Relaxed point defects in PdAs2O6 (P-31m)

Each is one defect in a periodic cell, named by the atoms that it adds and removes. Nearby atoms may have rearranged, and its site needn't be the most stable one. Unless it was free, the lattice is the bulk crystal's, which may come from another functional.

One interstitial He atom (As4HeO12Pd2), relaxed in r2SCAN with the lattice free:
19
Lattice="-2.4183 -4.1887 0 -2.4183 4.1887 0 0 0 -9.65" pbc="T T T"
O -3.289 -2.655 -8.163
O -0.893 -1.521 -8.163
O -3.073 -0.013 -8.163
As -2.418 -1.396 -7.162
As -2.418 1.396 -7.159
O -1.81 0.002 -6.143
O -3.93 1.566 -6.143
O -1.515 2.621 -6.143
Pd 0 0 -4.825
O -3.027 0.002 -3.507
O -0.906 1.566 -3.507
O -3.322 2.621 -3.507
As -2.418 -1.396 -2.488
As -2.418 1.396 -2.491
O -1.548 -2.655 -1.487
O -3.943 -1.521 -1.487
O -1.764 -0.013 -1.487
Pd 0 0 0
He -2.418 1.396 0

One interstitial Cu atom (As16CuO48Pd8, net moment 1 μB), relaxed in r2SCAN with the lattice free:
73
Lattice="0.0914 0.1582 -9.68 9.6745 0.0158 -0.0954 4.8236 -8.3863 0.0955" pbc="T T T"
O 8.887 -1.354 -8.521
O 11.544 -8.153 -8.361
O 9.189 -4.037 -8.418
O 1.671 -2.453 -8.361
O 6.413 -2.434 -8.418
O 8.875 -6.64 -8.281
O 6.457 -5.563 -8.304
O 11.301 -5.553 -8.32
O 4.315 -4.008 -8.281
O 4.044 -1.363 -8.32
O 6.744 -8.19 -8.235
O 4.039 -6.628 -8.235
As 9.825 -2.599 -7.524
As 7.34 -1.164 -7.524
As 12.201 -6.763 -7.3
As 9.782 -5.392 -7.288
As 4.943 -2.598 -7.288
As 2.546 -1.189 -7.3
As 7.364 -6.768 -7.246
As 4.96 -5.38 -7.246
O 8.242 -2.471 -6.584
O 12.824 -8.201 -6.353
O 10.4 -3.946 -6.357
O 0.989 -1.369 -6.353
O 5.886 -1.34 -6.357
O 10.691 -6.623 -6.264
O 8.28 -5.521 -6.266
O 5.582 -3.963 -6.266
O 3.422 -2.427 -6.264
O 7.972 -8.174 -6.193
O 5.882 -6.559 -6.228
O 3.439 -5.557 -6.193
Pd 4.913 -8.238 -4.886
Pd 12.126 -4.09 -4.895
Cu 8.512 -2.004 -4.895
Pd 4.899 0.083 -4.895
Pd 7.261 -4.171 -4.713
O 8.735 -6.852 -3.406
O 13.568 -6.873 -3.429
O 6.291 -5.85 -3.372
O 11.157 -5.77 -3.431
O 4.202 -4.235 -3.406
O 11.138 -2.667 -3.434
O 3.928 -1.596 -3.431
O 1.767 -0.06 -3.429
O 6.625 -0.061 -3.434
O 9.024 -4.192 -3.342
O 6.361 -2.654 -3.342
O 8.782 -1.536 -3.206
As 7.214 -7.029 -2.354
As 12.065 -7.001 -2.407
As 4.809 -5.641 -2.354
As 9.647 -5.63 -2.395
As 4.804 -2.834 -2.395
As 2.407 -1.425 -2.407
As 9.684 -2.843 -2.266
As 7.2 -1.408 -2.266
O 10.547 -6.84 -1.375
O 8.135 -5.781 -1.364
O 12.973 -5.753 -1.414
O 5.43 -4.219 -1.364
O 3.306 -2.66 -1.375
O 10.611 -1.573 -1.372
O 3.035 -0.015 -1.414
O 7.836 0.03 -1.372
O 5.716 -6.846 -1.296
O 10.304 -4.24 -1.334
O 8.137 -2.653 -1.269
O 5.679 -1.57 -1.334
Pd 9.626 -8.354 0.04
Pd 2.456 -4.214 0.04
Pd 7.23 -4.224 -0.007
Pd 4.852 -8.344 0.087

One interstitial Li atom (As16LiO48Pd8, net moment 0.9 μB), relaxed in r2SCAN with the lattice free:
73
Lattice="-0.0027 0.0314 -9.5007 4.8515 8.3946 -0.0263 4.8409 -8.3884 0.0291" pbc="T T T"
O 6.35 -5.711 -8.157
O 6.335 -2.598 -8.195
O 1.796 0.037 -8.175
O 6.637 0.063 -8.207
O 3.937 1.607 -8.174
O 8.779 1.601 -8.153
O 6.363 2.686 -8.158
O 4.217 4.239 -8.166
O 3.955 6.863 -8.238
O 4.203 -4.155 -8.138
O 1.515 -2.602 -8.147
O 3.938 -1.519 -8.143
As 7.26 -1.351 -7.279
As 2.412 1.444 -7.164
As 4.846 5.636 -7.161
As 4.834 -5.55 -7.122
As 4.825 -2.758 -7.123
As 2.41 -1.354 -7.138
As 7.259 1.452 -7.138
As 4.837 2.841 -7.148
O 8.137 -2.553 -6.157
O 7.861 0.012 -6.155
O 5.745 -6.763 -6.118
O 3.315 -5.723 -6.094
O 5.459 -4.144 -6.118
O 3.314 -2.582 -6.106
O 0.882 -1.512 -6.132
O 5.768 -1.508 -6.142
O 3.01 0.049 -6.139
O 5.735 1.598 -6.137
O 3.321 2.667 -6.144
O 5.447 4.245 -6.129
Pd 0.043 0.048 -4.76
Pd 4.787 0.049 -4.762
Pd 2.414 4.155 -4.764
Pd 7.262 4.219 -4.77
Li 7.27 -1.383 -4.748
O 4.224 -4.2 -3.385
O 6.379 -2.61 -3.351
O 3.944 -1.559 -3.377
O 1.814 -0.004 -3.378
O 6.658 -0.038 -3.35
O 8.786 1.549 -3.379
O 3.93 1.567 -3.388
O 1.505 2.607 -3.38
O 6.36 2.622 -3.406
O 4.215 4.194 -3.395
O 6.355 5.764 -3.419
O 8.74 -1.562 -3.342
As 4.827 -2.802 -2.371
As 2.413 -1.399 -2.371
As 2.414 1.395 -2.361
As 7.264 1.406 -2.377
As 4.841 2.795 -2.386
As 4.847 5.588 -2.393
As 4.836 -5.598 -2.349
As 7.261 -1.4 -2.22
O 3.308 -2.641 -1.355
O 5.741 1.559 -1.368
O 3.324 2.634 -1.357
O 8.161 2.646 -1.365
O 5.471 4.196 -1.376
O 5.74 6.833 -1.386
O 5.734 -6.826 -1.312
O 5.457 -4.189 -1.349
O 5.72 -1.571 -1.3
O 3.034 -0.003 -1.343
O 7.878 0.023 -1.297
O 3.336 5.745 -1.318
Pd 0.016 0.017 -0.008
Pd 4.814 0.019 -0.006
Pd 2.417 4.173 -0.02
Pd 7.264 4.203 -0.019

One interstitial N atom (As16NO48Pd8, net moment 1 μB), relaxed in r2SCAN with the lattice free:
73
Lattice="-0.0666 -0.025 -9.4394 9.713 0.0633 0.0678 4.8011 -8.4202 0.0116" pbc="T T T"
O 8.698 -6.813 -8.158
O 9.048 -4.238 -8.195
O 6.203 -2.595 -8.151
O 6.518 -8.349 -8.069
O 3.875 -6.885 -8.1
O 11.169 -5.801 -8.102
O 6.254 -5.717 -8.13
O 4.066 -4.194 -8.088
O 3.818 -1.555 -8.118
O 6.614 0.013 -8.135
O 8.729 -1.558 -8.02
O 11.091 -2.482 -7.86
As 12.056 -7.043 -7.053
As 7.187 -6.922 -7.114
As 9.643 -5.66 -7.119
As 4.725 -5.586 -7.097
As 9.508 -2.922 -7.094
As 4.722 -2.783 -7.086
As 7.142 -1.399 -7.095
As 2.383 -1.277 -7.057
O 7.892 -2.82 -6.207
O 7.913 -8.291 -6.125
O 10.505 -6.885 -6.085
O 5.697 -6.731 -6.071
O 8.098 -5.716 -6.123
O 10.225 -4.3 -6.11
O 5.325 -4.176 -6.075
O 5.621 -1.533 -6.089
O 7.797 -0.034 -6.066
O 12.923 -5.762 -6.018
O 3.214 -2.57 -6.033
N 0.965 -1.061 -5.686
O 10.006 -2.067 -5.495
Pd 9.637 -8.377 -4.676
Pd 4.875 -8.175 -4.66
Pd 7.185 -4.206 -4.691
Pd 12.074 -4.158 -4.664
O 3.906 -6.818 -3.382
O 4.199 -4.181 -3.358
O 6.672 -8.387 -3.275
O 11.46 -8.366 -3.321
O 8.772 -6.801 -3.328
O 6.342 -5.761 -3.335
O 11.197 -5.724 -3.342
O 9.063 -4.137 -3.338
O 1.539 -2.629 -3.327
O 6.371 -2.611 -3.344
O 3.947 -1.533 -3.331
O 8.798 -1.488 -3.284
As 7.26 -6.988 -2.29
As 12.083 -6.963 -2.307
As 4.812 -5.584 -2.34
As 9.668 -5.543 -2.334
As 4.846 -2.776 -2.345
As 9.696 -2.731 -2.302
As 2.429 -1.376 -2.296
As 7.278 -1.353 -2.317
O 12.698 -8.352 -1.289
O 5.703 -6.823 -1.313
O 10.564 -6.784 -1.309
O 8.144 -5.716 -1.313
O 12.989 -5.706 -1.286
O 5.434 -4.183 -1.326
O 10.31 -4.153 -1.309
O 3.328 -2.62 -1.302
O 8.169 -2.586 -1.276
O 0.892 -1.568 -1.307
O 5.748 -1.531 -1.325
O 7.864 -8.386 -1.25
Pd 9.67 -8.382 0.011
Pd 7.231 -4.149 -0.003
Pd 12.095 -4.14 0.05
Pd 14.506 -8.351 0.063

One interstitial F atom (As16FO48Pd8, net moment 1 μB), relaxed in r2SCAN with the lattice free:
73
Lattice="0.0011 0.0018 -9.5217 4.8363 8.3767 -0.0018 4.8432 -8.3807 0.0009" pbc="T T T"
Pd 4.853 -0.02 -9.513
Pd 2.396 4.143 -9.483
Pd 7.241 4.185 -9.514
F 3.625 6.273 -9.514
O 4.233 -4.198 -8.158
O 3.933 1.56 -8.158
O 1.51 2.609 -8.154
O 6.398 -2.636 -8.084
O 3.951 -1.57 -8.142
O 1.795 -0.02 -8.13
O 6.65 -0.022 -8.104
O 8.77 1.538 -8.131
O 6.349 2.63 -8.143
O 4.203 4.216 -8.085
O 6.341 5.741 -8.105
O 4.072 7.047 -7.774
As 4.836 -5.599 -7.131
As 4.852 -2.809 -7.126
As 2.434 -1.413 -7.11
As 2.417 1.382 -7.132
As 7.243 1.394 -7.111
As 4.826 2.791 -7.127
As 7.25 -1.384 -7.013
As 4.861 5.58 -7.013
O 5.459 -4.212 -6.11
O 3.342 -2.654 -6.111
O 5.714 -1.564 -6.072
O 3.053 -0.005 -6.114
O 0.897 1.548 -6.116
O 5.715 1.56 -6.112
O 3.307 2.615 -6.111
O 8.153 2.635 -6.115
O 5.473 4.159 -6.073
O 0.981 -1.605 -5.998
O 7.804 0.04 -5.999
O 3.307 5.723 -6.021
Pd 2.438 -4.212 -4.751
Pd 0.009 0.01 -4.756
Pd 4.818 -0.002 -4.752
Pd 2.404 4.157 -4.749
O 6.275 -2.609 -3.506
O 4.288 4.123 -3.507
O 3.942 6.821 -3.486
O 3.949 -6.829 -3.393
O 4.203 -4.208 -3.39
O 1.542 -2.649 -3.432
O 3.914 -1.559 -3.393
O 1.797 -0.002 -3.394
O 6.62 0.004 -3.432
O 3.939 1.529 -3.391
O 1.515 2.619 -3.389
O 6.377 2.603 -3.394
As 7.231 -1.417 -2.492
As 4.842 5.547 -2.493
As 4.838 -5.595 -2.372
As 4.822 -2.8 -2.394
As 2.404 -1.405 -2.378
As 2.42 1.386 -2.373
As 7.266 1.372 -2.379
As 4.849 2.769 -2.395
O 3.177 5.497 -1.733
O 5.461 -4.193 -1.373
O 3.305 -2.644 -1.361
O 5.751 -1.578 -1.401
O 7.89 -0.052 -1.42
O 5.743 1.533 -1.362
O 0.903 1.558 -1.351
O 3.323 2.626 -1.374
O 5.443 4.185 -1.402
O 5.694 6.799 -1.421
O 3.023 -0.016 -1.346
O 8.159 2.603 -1.347
Pd 0.017 0.024 -0.022

One interstitial Ni atom (As16NiO48Pd8, net moment 2 μB), relaxed in r2SCAN with the lattice free:
73
Lattice="0 0 -9.6083 4.8673 8.4304 0 4.8673 -8.4304 0" pbc="T T T"
O 3.986 -6.903 -8.201
O 4.252 -4.211 -8.237
O 1.536 -2.66 -8.214
O 6.388 -2.649 -8.237
O 3.967 -1.58 -8.237
O 1.768 -0.003 -8.201
O 6.668 -0.003 -8.214
O 3.967 1.574 -8.237
O 6.388 2.643 -8.237
O 1.536 2.654 -8.214
O 4.252 4.204 -8.237
O 3.986 6.897 -8.201
As 4.869 -5.563 -7.21
As 4.869 -2.813 -7.21
As 2.488 -1.439 -7.21
As 7.25 -1.439 -7.21
Ni 0.002 -0.003 -7.21
As 2.488 1.432 -7.21
As 7.25 1.432 -7.21
As 4.869 2.807 -7.21
As 4.869 5.556 -7.21
O 3.335 -5.777 -6.205
O 5.486 -4.211 -6.182
O 3.35 -2.649 -6.182
O 5.771 -1.58 -6.182
O 0.885 -1.533 -6.218
O 3.069 -0.003 -6.205
O 7.97 -0.003 -6.218
O 0.885 1.527 -6.218
O 5.771 1.574 -6.182
O 3.35 2.643 -6.182
O 5.486 4.204 -6.182
O 3.335 5.771 -6.205
Pd 2.437 -4.221 -4.771
Pd 4.866 -0.003 -4.771
Pd 2.437 4.215 -4.771
Pd 0.002 -0.003 -4.543
O 3.944 -6.831 -3.406
O 4.251 -4.212 -3.424
O 1.529 -2.649 -3.438
O 6.389 -2.649 -3.424
O 3.966 -1.579 -3.424
O 1.852 -0.003 -3.406
O 6.681 -0.003 -3.438
O 3.966 1.573 -3.424
O 1.529 2.642 -3.438
O 6.389 2.642 -3.423
O 4.251 4.206 -3.423
O 3.944 6.825 -3.406
As 4.869 -5.601 -2.405
As 4.869 -2.813 -2.405
As 2.455 -1.419 -2.405
As 7.283 -1.419 -2.405
As 2.455 1.413 -2.405
As 7.283 1.413 -2.405
As 4.869 2.807 -2.405
As 4.869 5.595 -2.405
O 3.342 -5.788 -1.372
O 5.487 -4.212 -1.387
O 3.349 -2.649 -1.387
O 0.927 -1.605 -1.404
O 5.772 -1.579 -1.387
O 3.057 -0.003 -1.372
O 7.886 -0.003 -1.404
O 0.927 1.599 -1.404
O 5.772 1.573 -1.387
O 3.349 2.642 -1.387
O 5.487 4.206 -1.387
O 3.342 5.782 -1.372
Pd 0.002 -0.003 -0.267
Pd 2.434 -4.216 -0.04
Pd 4.872 -0.003 -0.04
Pd 2.434 4.21 -0.04

One interstitial B atom (As16BO48Pd8, net moment 3 μB), relaxed in r2SCAN with the lattice free:
73
Lattice="0.1652 0.2859 -9.6433 9.7081 0.0312 -0.1767 4.827 -8.4231 0.1769" pbc="T T T"
O 11.379 -5.389 -8.372
O 4.183 -1.235 -8.372
O 11.672 -8.052 -8.313
O 8.962 -6.492 -8.276
O 6.55 -5.445 -8.273
O 4.437 -3.879 -8.276
O 9.203 -3.825 -8.274
O 1.731 -2.313 -8.313
O 6.626 -2.338 -8.274
O 8.967 -1.259 -8.302
O 6.836 -8.096 -8.193
O 4.111 -6.523 -8.193
As 10.02 -2.452 -7.424
As 7.407 -0.944 -7.424
As 12.303 -6.571 -7.334
As 9.875 -5.254 -7.276
As 5.053 -2.47 -7.276
As 2.698 -1.026 -7.334
As 7.461 -6.649 -7.22
As 5.052 -5.258 -7.22
O 12.908 -7.98 -6.285
O 10.825 -6.428 -6.3
O 10.537 -3.8 -6.334
O 3.561 -2.235 -6.3
O 1.176 -1.206 -6.286
O 5.981 -1.17 -6.334
O 8.092 -8.031 -6.184
O 5.969 -6.451 -6.201
O 3.539 -5.402 -6.184
O 8.383 -5.409 -6.239
O 5.664 -3.839 -6.239
O 8.484 -2.094 -5.966
B 8.887 -1.397 -4.874
Pd 4.924 0.159 -4.913
Pd 4.974 -8.174 -4.828
Pd 7.296 -4.152 -4.752
Pd 2.508 -4.082 -4.737
O 8.709 -1.705 -3.565
O 11.147 -2.709 -3.497
O 6.621 -0.095 -3.497
O 13.583 -6.921 -3.441
O 11.141 -5.875 -3.382
O 9.049 -4.285 -3.366
O 6.305 -2.7 -3.366
O 3.882 -1.684 -3.382
O 1.755 -0.092 -3.441
O 8.715 -6.925 -3.328
O 6.285 -5.904 -3.311
O 4.185 -4.31 -3.328
As 12.079 -7.057 -2.393
As 9.654 -5.711 -2.357
As 4.767 -2.89 -2.357
As 9.724 -2.931 -2.372
As 2.389 -1.463 -2.393
As 7.14 -1.439 -2.372
As 7.207 -7.083 -2.289
As 4.803 -5.695 -2.289
O 10.557 -1.566 -1.517
O 7.905 -0.035 -1.517
O 13.006 -5.81 -1.416
O 8.179 -2.623 -1.437
O 3.006 -0.036 -1.416
O 10.574 -6.908 -1.314
O 8.14 -5.816 -1.313
O 5.433 -4.253 -1.314
O 10.301 -4.265 -1.336
O 3.271 -2.692 -1.314
O 5.696 -1.606 -1.336
O 5.707 -6.906 -1.231
Pd 7.26 -4.215 -0.023
Pd 9.65 -8.387 0.067
Pd 2.452 -4.232 0.067
Pd 4.838 -8.41 0.163

One interstitial H atom (As16HO48Pd8, net moment 0.5 μB), relaxed in r2SCAN with the lattice free:
73
Lattice="0.0348 -0.0602 -9.4374 4.8351 8.4078 0.0359 9.6989 -0.0166 -0.0359" pbc="T T T"
O 3.967 1.487 -8.109
O 8.83 1.488 -8.138
O 1.55 2.575 -8.096
O 6.394 2.571 -8.115
O 4.253 4.125 -8.123
O 9.11 4.139 -8.115
O 11.263 5.699 -8.109
O 8.835 6.77 -8.123
O 11.529 8.336 -8.096
O 6.369 5.752 -8.03
O 4.001 6.808 -8.026
O 6.638 8.33 -8.026
As 2.451 1.348 -7.074
As 7.311 1.329 -7.117
As 4.881 2.708 -7.093
As 9.728 2.724 -7.117
As 4.828 5.485 -7.1
As 9.749 5.518 -7.093
As 12.141 6.942 -7.074
As 7.37 6.953 -7.1
O 0.94 1.515 -6.059
O 5.791 1.492 -6.087
O 8.219 2.546 -6.105
O 3.365 2.572 -6.075
O 5.487 4.132 -6.08
O 10.346 4.122 -6.087
O 8.212 5.705 -6.08
O 10.624 6.763 -6.075
O 12.752 8.335 -6.059
O 3.351 5.691 -6.049
O 7.93 8.335 -6.049
O 5.788 6.758 -5.906
H 6.03 6.337 -5.027
Pd 4.872 -0.025 -4.728
Pd 9.657 0.055 -4.706
Pd 7.312 4.118 -4.726
Pd 12.119 4.159 -4.728
O 1.797 0.03 -3.377
O 6.646 0.01 -3.385
O 3.933 1.582 -3.37
O 8.77 1.593 -3.38
O 6.354 2.638 -3.376
O 11.202 2.641 -3.385
O 4.211 4.223 -3.369
O 9.073 4.208 -3.376
O 6.322 5.833 -3.428
O 11.197 5.776 -3.37
O 13.609 6.85 -3.377
O 8.771 6.856 -3.369
As 2.418 1.421 -2.353
As 7.26 1.407 -2.36
As 4.839 2.814 -2.364
As 9.685 2.807 -2.36
As 9.677 5.608 -2.364
As 12.094 7.008 -2.353
As 4.817 5.621 -2.346
As 7.257 7.03 -2.346
O 7.887 -0.007 -1.365
O 10.596 1.557 -1.365
O 5.473 4.222 -1.363
O 8.141 5.763 -1.363
O 3.036 0.006 -1.348
O 5.742 1.575 -1.344
O 8.168 2.634 -1.343
O 3.322 2.653 -1.335
O 10.299 4.206 -1.344
O 13.01 5.765 -1.348
O 5.741 6.84 -1.334
O 10.575 6.841 -1.335
Pd 9.695 -0.01 -0.054
Pd 4.855 0.005 -0.04
Pd 7.262 4.205 -0.009
Pd 12.102 4.189 -0.04
